Relaxed surfaces of Cu5Be6Li2 (R-3m)

Miller indices refer to the conventional cell with roughly a = 4.3 Å, c = 23.6 Å. A slab's termination, or an adsorbate's site, needn't be the most stable one. Unless it was free, the lattice is the bulk crystal's, which may come from another functional.

A (0001) slab (24 Be, 20 Cu and 8 Li atoms), relaxed in r2SCAN:
52
Lattice="4.3495 0 0 0 7.5335 0 0 0 30.1507" pbc="T T F"
Cu 0 7.495 7.273
Li 2.175 1.467 7.392
Li 0 4.831 7.399
Be 0 1.274 9.079
Be 1.097 3.137 9.121
Be 3.253 3.137 9.121
Be 2.175 4.984 9.087
Be 1.099 6.879 9.083
Be 3.251 6.879 9.083
Cu 2.175 1.24 9.879
Cu 0 5.012 9.87
Cu 0 2.508 11.098
Cu 2.175 3.762 11.123
Cu 2.175 6.266 11.071
Cu 0 7.53 11.078
Cu 2.175 1.254 12.224
Cu 0 5.014 12.22
Be 0 1.253 13.103
Be 1.086 3.135 13.128
Be 3.264 3.135 13.128
Be 2.175 5.018 13.119
Be 1.088 6.898 13.092
Be 3.261 6.898 13.092
Li 2.175 1.255 14.681
Li 0 5.021 14.673
Cu 0 2.51 15.087
Cu 2.175 6.28 15.064
Li 0 0.001 15.47
Li 2.175 3.768 15.478
Be 2.175 0.002 17.047
Be 0 3.771 17.032
Be 1.089 5.654 17.022
Be 3.261 5.654 17.022
Be 1.087 1.891 17.059
Be 3.263 1.891 17.059
Cu 0 0.002 17.927
Cu 2.175 3.776 17.931
Cu 0 5.028 19.028
Cu 2.175 1.259 19.073
Cu 0 2.523 19.08
Cu 2.175 6.281 19.053
Cu 0 0.015 20.272
Cu 2.175 3.777 20.28
Be 1.078 5.652 21.03
Be 3.271 5.652 21.03
Be 1.076 1.91 21.068
Be 3.273 1.91 21.068
Be 0 3.806 21.063
Be 2.175 7.515 21.072
Li 2.175 3.958 22.752
Li 0 7.322 22.759
Cu 2.175 1.294 22.878

A (0001) slab (12 Be, 10 Cu and 4 Li atoms), relaxed in r2SCAN with the first 11 atoms held:
26
Lattice="4.3495 0 0 -2.1747 3.7667 0 0 0 29.7549" pbc="T T F"
Cu 2.175 1.256 12.24
Be 0 1.258 13.1
Be -1.085 3.138 13.1
Be 1.085 3.138 13.1
Li 2.175 1.256 14.68
Cu 0 2.511 15.075
Li 0 0 15.471
Be -1.085 1.884 17.051
Be 1.085 1.884 17.051
Be 0 3.765 17.051
Cu 0 0 17.91
Cu 0 0 7.258
Li 2.175 1.256 7.391
Be 0 1.26 9.103
Be -1.083 3.137 9.103
Be 1.083 3.137 9.103
Cu 2.175 1.256 9.888
Cu 0 0 11.094
Cu 0 2.511 11.085
Cu 2.175 1.256 19.062
Cu 0 2.511 19.069
Cu 0 0 20.267
Be 2.175 0 21.075
Be -1.087 1.883 21.075
Be 1.087 1.883 21.075
Li 0 0 22.708
